Relaxed surfaces of Ag2MgSnSe4 (I-42m)

Miller indices refer to the conventional cell with roughly a = 6.0 Å, c = 12.5 Å. A slab's termination, or an adsorbate's site, needn't be the most stable one. Unless it was free, the lattice is the bulk crystal's, which may come from another functional.

A (001) slab (4 Ag, 2 Mg, 8 Se and 2 Sn atoms), relaxed in RPBE with the first 11 atoms held:
16
Lattice="6.0845 0 0 0 6.0845 0 0 0 27.1306" pbc="T T F"
Ag 0 3.042 7.225
Se 1.694 1.254 7.573
Se 4.39 4.83 7.573
Sn 0 0 9.149
Mg 3.042 3.042 9.089
Se 4.649 1.577 10.669
Se 1.436 4.508 10.669
Ag 3.042 0 12.121
Ag 0 3.042 12.509
Se 1.606 1.466 13.962
Se 4.478 4.619 13.962
Mg 6.064 0.022 15.546
Sn 3.027 3.055 15.48
Se 4.718 1.805 17.061
Se 1.334 4.314 17.057
Ag 3.031 0.01 17.404

A (101) slab (12 Ag, 6 Mg, 24 Se and 6 Sn atoms), relaxed in r2SCAN+rVV10 with the first 22 atoms held:
48
Lattice="7.4638 0 0 -2.7909 10.8478 0 0 0 30.3891" pbc="T T F"
Se 1.243 4.271 11.83
Se 3.579 9.695 11.83
Mg 5.127 1.006 12.53
Mg 0 6.43 12.53
Se 2.705 0.426 13.23
Se 5.041 5.85 13.23
Ag 1.395 2.614 13.862
Ag 3.732 8.038 13.862
Se 6.37 2.095 14.521
Se 1.243 7.519 14.521
Sn 5.127 4.222 15.195
Sn 0 9.646 15.195
Se 2.728 3.664 15.868
Se 5.065 9.088 15.868
Ag 6.523 0.405 16.527
Ag 1.395 5.829 16.527
Se -1.094 5.278 17.159
Se 1.243 10.702 17.159
Mg 2.791 2.013 17.859
Mg 5.127 7.437 17.859
Se 0.368 1.433 18.559
Se 2.705 6.857 18.559
Se -0.264 4.967 7.737
Se 2.154 9.957 7.967
Se 1.107 1.347 8.834
Se 3.326 6.321 8.976
Ag 3.561 0.908 9.205
Ag -1.634 6.538 9.246
Mg 6.383 0.383 9.572
Sn 0.08 3.572 9.681
Sn 2.184 8.329 9.911
Se 5.17 2.586 10.52
Se -0.249 8.174 10.707
Ag -1.337 10.614 10.982
Ag 3.776 4.952 11.118
Ag -0.61 3.828 19.292
Ag 1.425 9.249 19.351
Se 4.266 3.054 19.627
Se -1.224 8.578 19.86
Sn 2.799 4.962 20.481
Sn 0.501 0.088 20.713
Mg 3.825 7.984 20.859
Ag -1.057 6.216 21.114
Ag 3.604 1.208 21.234
Se 2.793 10.216 21.401
Se 0.6 4.36 21.495
Se 4.086 6.029 22.377
Se 1.712 0.6 22.761

A (211) slab (8 Ag, 4 Mg, 16 Se and 4 Sn atoms), relaxed in r2SCAN+rVV10 with the first 14 atoms held:
32
Lattice="7.4638 0 0 0.4545 11.1918 0 0 0 25.6709" pbc="T T F"
Mg 2.791 6.422 10.722
Se 3.885 1.662 11.035
Ag 1.395 2.432 11.368
Se 2.854 8.822 11.687
Sn 0.454 9.634 12.014
Se 1.548 4.857 12.366
Ag 6.523 5.643 12.659
Se 0.086 0.81 12.966
Mg 5.127 1.653 13.305
Se 6.676 8.084 13.618
Ag 4.186 8.855 13.951
Se 5.19 4.053 14.27
Sn 2.791 4.864 14.597
Se 3.885 0.088 14.949
Se 3.424 4.114 7.552
Se 2.318 6.302 8.179
Ag 1.013 4.275 8.805
Se 7.149 2.222 9.057
Ag 7.426 6.828 9.372
Sn 5.008 3.418 9.55
Se 6.988 9.404 9.671
Se 5.27 5.784 10.445
Ag 4.748 10.274 10.602
Ag 1.091 0.867 15.373
Mg 1.008 8.434 15.441
Se 3.137 7.103 15.714
Ag 6.314 2.813 16.329
Se 1.473 3.439 16.277
Mg 3.43 1.891 16.73
Se 0.849 10.27 17.089
Sn 5.673 10.369 17.38
Se 5.258 1.681 18.362

A (321) slab (14 Ag, 7 Mg, 28 Se and 7 Sn atoms), relaxed in r2SCAN+rVV10 with the first 24 atoms held:
56
Lattice="7.4638 0 0 3.2454 17.8026 0 0 0 27.1607" pbc="T T F"
Se 3.885 2.064 11.219
Ag 1.395 2.875 11.436
Se 8.004 12.575 11.628
Mg 5.582 13.458 11.842
Se 1.548 5.419 12.071
Ag 6.523 6.239 12.248
Se 5.645 15.973 12.449
Sn 3.245 16.823 12.654
Se 6.676 8.794 12.842
Ag 4.186 9.604 13.06
Se 7.55 1.501 13.252
Mg 5.127 2.385 13.466
Se 4.339 12.148 13.695
Ag 9.314 12.969 13.871
Se 5.19 4.9 14.072
Sn 2.791 5.75 14.277
Se 9.467 15.523 14.466
Ag 6.977 16.333 14.683
Se 2.877 8.23 14.876
Mg 7.918 9.114 15.089
Se 3.885 1.075 15.319
Ag 1.395 1.895 15.495
Se 7.981 11.629 15.696
Sn 5.582 12.479 15.901
Se 3.32 3.429 7.48
Se 1.787 6.895 7.802
Ag 1.163 4.599 8.408
Ag 7.047 6.997 8.884
Se 6.422 9.608 8.94
Se 7.352 2.565 9.149
Sn 4.986 3.47 9.344
Se 4.849 13.418 9.421
Ag 4.294 11.057 9.829
Se 5.104 5.943 10.109
Mg 2.708 6.831 10.156
Se 9.683 16.255 10.433
Ag 2.591 13.562 10.46
Se 2.776 9.297 10.852
Sn 7.81 10.097 10.98
Ag 7.495 17.305 11.175
Se 1.628 4.492 16.176
Mg 3.767 16.107 16.187
Ag 6.392 5.211 16.43
Sn 5.974 1.898 16.664
Se 5.899 14.874 16.705
Se 6.754 7.797 16.958
Ag 3.881 8.647 17.23
Se 0.341 0.403 17.593
Mg 3.549 5.072 17.807
Se 4.293 11.301 17.792
Ag 9.114 10.713 17.902
Se 5.582 3.666 18.438
Mg 6.223 9.797 18.486
Se 3.323 7.102 19.214
Sn 8.128 7.226 19.457
Se 8.103 9.839 20.084

A (323) slab (14 Ag, 7 Mg, 28 Se and 7 Sn atoms), relaxed in r2SCAN+rVV10 with the first 22 atoms held:
56
Lattice="11.2011 0 0 -5.2763 12.6537 0 0 0 24.8521" pbc="T T F"
Se 4.613 6.842 10.471
Mg 1.254 10.706 10.625
Se 0.51 8.234 10.794
Ag -2.79 12.044 11.006
Se -3.458 9.511 11.194
Sn 9.644 0.729 11.386
Se 3.655 10.937 11.563
Ag 5.601 2.067 11.767
Se -0.36 12.195 11.994
Mg 1.557 3.406 12.147
Se 0.812 0.933 12.316
Ag 8.714 4.744 12.528
Se 8.046 2.21 12.717
Sn 4.671 6.082 12.909
Se 3.957 3.637 13.085
Ag 0.627 7.42 13.289
Se -0.057 4.894 13.516
Mg -3.417 8.759 13.67
Se 7.04 6.286 13.839
Ag 3.741 10.097 14.05
Se 3.072 7.564 14.239
Sn -0.303 11.435 14.431
Se -1.715 8.459 7.346
Sn 3.066 2.692 7.744
Se 4.202 10.191 7.723
Ag -2.132 10.806 7.852
Se 1.868 10.798 8.041
Mg 5.611 12.232 8.257
Se 2.104 0.275 8.491
Ag 6.891 0.572 8.656
Se 9.402 1.515 8.966
Se 5.396 2.593 9.126
Ag -0.811 3.893 9.444
Se 1.692 3.954 9.658
Mg 6.138 4.903 9.788
Sn -1.871 8.042 9.773
Se 8.573 5.564 9.99
Ag 2.072 6.428 10.019
Ag 5.387 9.57 9.997
Se -1.049 8.952 14.582
Ag -4.277 12.617 14.87
Se 6.16 10.094 15.144
Mg 7.987 1.289 15.164
Se 1.984 11.464 15.492
Ag 3.974 2.74 15.674
Se 3.397 0.23 15.829
Sn -0.179 3.848 15.872
Se 10.389 1.425 16.144
Ag 6.853 5.128 16.316
Mg 3.358 6.156 16.342
Ag -1.762 7.362 16.406
Se 6.333 2.649 16.563
Se 2.087 4.09 17.034
Sn 6.975 8.595 17.199
Se -1.907 5.064 17.347
Se 5.291 6.76 17.811

A (323) slab (14 Ag, 7 Mg, 28 Se and 7 Sn atoms), relaxed in r2SCAN+rVV10 with the first 22 atoms held:
56
Lattice="11.2011 0 0 -5.2763 12.6537 0 0 0 24.8521" pbc="T T F"
Se 4.613 6.842 10.471
Mg 1.254 10.706 10.625
Se 0.51 8.234 10.794
Ag -2.79 12.044 11.006
Se -3.458 9.511 11.194
Sn 9.644 0.729 11.386
Se 3.655 10.937 11.563
Ag 5.601 2.067 11.767
Se -0.36 12.195 11.994
Mg 1.557 3.406 12.147
Se 0.812 0.933 12.316
Ag 8.714 4.744 12.528
Se 8.046 2.21 12.717
Sn 4.671 6.082 12.909
Se 3.957 3.637 13.085
Ag 0.627 7.42 13.289
Se -0.057 4.894 13.516
Mg -3.417 8.759 13.67
Se 7.04 6.286 13.839
Ag 3.741 10.097 14.05
Se 3.072 7.564 14.239
Sn -0.303 11.435 14.431
Se -1.702 8.466 7.348
Sn 3.069 2.689 7.75
Se 4.203 10.183 7.73
Ag -2.127 10.809 7.863
Se 1.871 10.796 8.041
Mg 5.609 12.228 8.262
Se 2.101 0.275 8.496
Ag 6.896 0.57 8.656
Se 9.403 1.514 8.962
Se 5.401 2.592 9.123
Ag -0.808 3.891 9.444
Se 1.695 3.953 9.656
Mg 6.14 4.902 9.796
Sn -1.87 8.042 9.774
Se 8.576 5.564 9.988
Ag 2.071 6.426 10.022
Ag 5.385 9.562 10.007
Se -1.045 8.951 14.579
Ag -4.282 12.641 14.874
Se 6.162 10.103 15.125
Mg 7.982 1.331 15.184
Se 1.991 11.491 15.477
Ag 3.953 2.708 15.655
Se 3.394 0.197 15.834
Sn -0.155 3.878 15.891
Se 10.392 1.455 16.144
Mg 3.382 6.165 16.349
Ag 6.935 5.282 16.39
Ag -1.764 7.388 16.426
Se 6.347 2.787 16.491
Se 2.119 4.097 17.038
Sn 6.983 8.648 17.206
Se -1.835 5.103 17.408
Se 5.287 6.826 17.837

A (114) slab (10 Ag, 5 Mg, 20 Se and 5 Sn atoms), relaxed in r2SCAN+rVV10 with the first 12 atoms held:
40
Lattice="8.352 0 0 4.176 10.3935 0 0 0 26.8278" pbc="T T F"
Se 6.243 8.257 12.133
Se 10.461 8.257 12.133
Ag 2.088 0.49 12.171
Ag 6.264 0.49 12.171
Se 8.352 1.455 13.439
Mg 4.176 4.008 13.414
Sn 8.352 4.008 13.414
Se 4.176 1.421 13.464
Se 2.067 4.901 14.619
Se 6.285 4.901 14.619
Ag 6.264 7.527 14.657
Ag 10.44 7.527 14.657
Sn 4.404 0.185 7.864
Ag 6.389 7.824 8.315
Se 8.819 7.943 8.344
Se 3.947 7.916 8.529
Mg 4.281 10.36 9.193
Se 2.372 0.937 9.53
Se 6.287 1.122 9.546
Ag 1.885 3.273 10.27
Ag 6.23 3.513 10.351
Mg 8.386 7.477 10.804
Se 4.042 4.706 10.95
Se 8.35 4.84 10.984
Sn 4.16 7.257 10.996
Sn 4.247 0.689 15.936
Se 4.186 8.512 15.878
Se 8.336 8.499 15.919
Mg 8.315 0.706 15.959
Se 2.141 1.754 16.994
Ag 9.904 4.617 17.13
Se 6.238 1.542 17.249
Ag 6.523 4.302 17.188
Se 4.051 5 17.999
Sn 4.037 7.522 18.299
Mg 8.288 7.5 18.421
Ag 6.186 10.276 18.586
Se 8.236 4.98 18.9
Se 10.412 8.556 19.42
Se 6.08 8.115 19.734

A (112) slab (6 Ag, 3 Mg, 12 Se and 3 Sn atoms), relaxed in r2SCAN+rVV10 with the first 8 atoms held:
24
Lattice="7.4638 0 0 0 8.352 0 0 0 22.2315" pbc="T T F"
Sn 5.127 0 10.661
Ag 1.395 2.088 10.661
Mg 5.127 4.176 10.661
Ag 1.395 6.264 10.661
Se 2.728 0 11.536
Se 6.37 2.067 11.5
Se 6.37 6.285 11.5
Se 2.705 4.176 11.57
Sn 7.449 4.176 6.587
Ag 3.681 2.228 7.918
Ag 3.681 6.124 7.918
Mg 0.101 0 7.951
Se 1.179 2.219 7.971
Se 1.179 6.133 7.971
Se 5.031 0 8.08
Se 5.272 4.176 8.115
Mg 2.824 0 14.168
Ag 6.553 2.072 14.211
Sn 2.801 4.176 14.158
Ag 6.553 6.28 14.211
Se 0.383 0 14.917
Se 0.377 4.176 15.013
Se 4.019 2.138 15.057
Se 4.019 6.214 15.057

A (103) slab (8 Ag, 4 Mg, 16 Se and 4 Sn atoms), relaxed in r2SCAN+rVV10 with the first 12 atoms held:
32
Lattice="5.9057 0 0 -2.9529 10.8048 0 0 0 27.4723" pbc="T T F"
Se 1.462 5.599 11.366
Ag 0 7.734 11.819
Se 1.491 9.845 12.289
Mg 2.953 1.121 12.664
Se 4.444 3.202 13.04
Ag 2.953 5.313 13.51
Se -1.491 7.448 13.963
Sn 2.953 9.505 14.355
Se 1.462 0.757 14.747
Ag 0 2.892 15.2
Se 1.491 5.003 15.67
Mg 0 7.084 16.046
Se 1.484 6.431 7.34
Se 1.264 10.613 7.602
Sn 0.454 8.396 8.351
Se 4.637 3.918 8.787
Ag 3.321 1.707 9.1
Mg 3.046 5.878 9.299
Se -1.621 8.201 9.772
Ag 2.496 10.29 9.865
Se 1.317 1.386 10.657
Sn -0.018 3.562 10.95
Se 1.324 9.288 16.316
Ag 2.498 0.471 17.18
Se 4.378 2.53 17.319
Sn 3.076 4.71 17.672
Se -1.708 7 18.031
Ag 3.049 9.77 18.053
Mg 0.526 2.179 18.9
Ag 0.096 5.787 19.179
Se 1.648 0.088 19.585
Se 1.843 4.203 19.862

A (215) slab (12 Ag, 6 Mg, 24 Se and 6 Sn atoms), relaxed in r2SCAN+rVV10 with the first 18 atoms held:
48
Lattice="11.2011 0 0 -3.4166 10.6673 0 0 0 24.9699" pbc="T T F"
Se 8.129 6.304 10.547
Sn 1.86 1.912 10.812
Se -0.51 2.832 11.058
Ag 0.93 9.13 11.263
Se -1.499 10.11 11.459
Mg 3.417 5.681 11.714
Se 1.016 6.607 11.988
Ag 5.903 2.231 12.166
Se 3.458 3.173 12.353
Sn 4.974 9.449 12.617
Se 2.604 10.369 12.864
Ag 7.46 5.999 13.069
Se 5.031 6.98 13.265
Mg 9.947 2.55 13.52
Se 7.546 3.476 13.794
Ag -2.184 9.768 13.972
Se 9.989 0.043 14.158
Sn 0.303 6.318 14.423
Se -0.057 5.328 7.472
Se -2.49 8.867 7.494
Sn -0.464 7.669 8.14
Se 2.335 1.94 8.336
Ag 2.169 4.587 8.422
Sn 6.771 5.131 8.523
Se 1.542 9.221 8.526
Mg 4.636 1.087 8.859
Se 4.257 5.707 9.336
Ag 3.678 8.158 9.373
Se 6.489 2.608 9.545
Mg 8.021 8.788 9.956
Ag 8.706 1.578 10.072
Ag -0.558 5.456 10.119
Se 5.617 9.693 10.153
Ag 3.02 2.058 14.622
Se -2.094 7.269 14.682
Se 0.534 3.792 14.938
Mg 1.681 9.932 15.334
Ag 4.303 6.467 15.84
Se 2.709 0.002 15.898
Sn 6.55 2.926 16.134
Se 4.191 3.871 16.115
Se 1.805 7.446 16.064
Ag 5.244 9.754 16.209
Ag 9.91 3.949 16.582
Mg 7.561 6.509 16.637
Se 6.634 0.545 16.962
Se 5.651 7.708 17.62
Se 7.85 4.289 17.881

A (111) slab (12 Ag, 6 Mg, 24 Se and 6 Sn atoms), relaxed in r2SCAN+rVV10 with the first 20 atoms held:
48
Lattice="8.352 0 0 -4.176 13.0582 0 0 0 25.7603" pbc="T T F"
Se -2.067 7.282 10.647
Se 2.067 7.282 10.647
Ag 2.088 2.263 11.157
Ag 6.264 2.263 11.157
Se 0 3.78 11.646
Se 4.176 3.766 11.686
Mg 0 11.723 12.146
Sn 4.176 11.723 12.146
Se 2.067 0.085 12.625
Se 6.285 0.085 12.625
Ag -2.088 8.124 13.135
Ag 2.088 8.124 13.135
Se 4.176 9.641 13.625
Se 0 9.628 13.665
Mg 0 4.526 14.124
Sn 4.176 4.526 14.124
Se 2.109 5.946 14.604
Se 6.243 5.946 14.604
Ag 2.088 0.928 15.113
Ag 6.264 0.928 15.113
Se 4.176 5.779 7.567
Sn 0 13.007 7.606
Se 0 4.932 7.769
Ag 2.531 3.962 7.946
Ag 5.821 3.962 7.946
Se 2.218 1.519 8.582
Se 6.134 1.519 8.582
Mg 0 0.458 8.909
Se 0 11.272 9.64
Se 4.176 11.053 9.668
Ag -1.933 9.652 9.811
Ag 1.933 9.652 9.811
Sn 0 5.839 10.111
Mg 4.176 5.868 10.09
Se 0 2.538 15.741
Se 4.176 2.672 15.824
Sn 0 10.487 16.115
Mg 4.176 10.16 16.227
Se -2.122 11.777 16.647
Se 2.122 11.777 16.647
Ag -1.702 6.769 17.133
Ag 1.702 6.769 17.133
Se 4.176 7.783 17.392
Mg 4.176 4.89 17.462
Sn 0 4.221 17.644
Se 0 8.56 17.794
Se 2.044 4.719 18.957
Se 6.308 4.719 18.957

A (213) slab (10 Ag, 5 Mg, 20 Se and 5 Sn atoms), relaxed in r2SCAN+rVV10 with the first 16 atoms held:
40
Lattice="7.4638 0 0 2.3364 12.9973 0 0 0 25.2116" pbc="T T F"
Ag 1.395 1.091 10.536
Se 5.065 11.843 10.823
Mg 5.127 3.103 11.092
Se 6.37 0.847 11.339
Ag 1.395 5.116 11.648
Se 2.705 2.861 11.969
Sn 5.127 7.129 12.204
Se 6.37 4.913 12.462
Ag 8.859 9.141 12.76
Se 2.728 6.896 13.047
Mg 5.127 11.154 13.316
Se 6.37 8.898 13.563
Ag 6.523 0.169 13.872
Se 2.705 10.912 14.193
Sn 2.791 2.182 14.428
Se 6.37 12.963 14.687
Sn 7.341 3.804 7.405
Se 7.473 12.536 7.45
Ag 3.415 1.336 7.924
Se 0.921 1.522 7.978
Se 4.922 3.42 8.545
Se 1.051 5.619 9.049
Ag 3.572 5.467 9.073
Mg 7.471 7.82 9.432
Se 4.958 7.63 9.682
Sn 7.451 12.139 9.872
Ag 3.74 9.858 10.004
Se 8.676 9.869 10.208
Ag 6.42 4.693 15.075
Se 0.4 2.012 15.298
Mg 2.742 5.9 15.557
Ag 6.811 7.564 15.796
Se 4.087 3.715 15.928
Mg 3.652 12.751 15.935
Sn 2.83 9.626 16.598
Se 8.009 5.608 16.802
Se 4.217 7.577 16.8
Ag 6.255 11.166 16.754
Se 7.911 9.364 17.379
Se 3.959 11.438 18.005
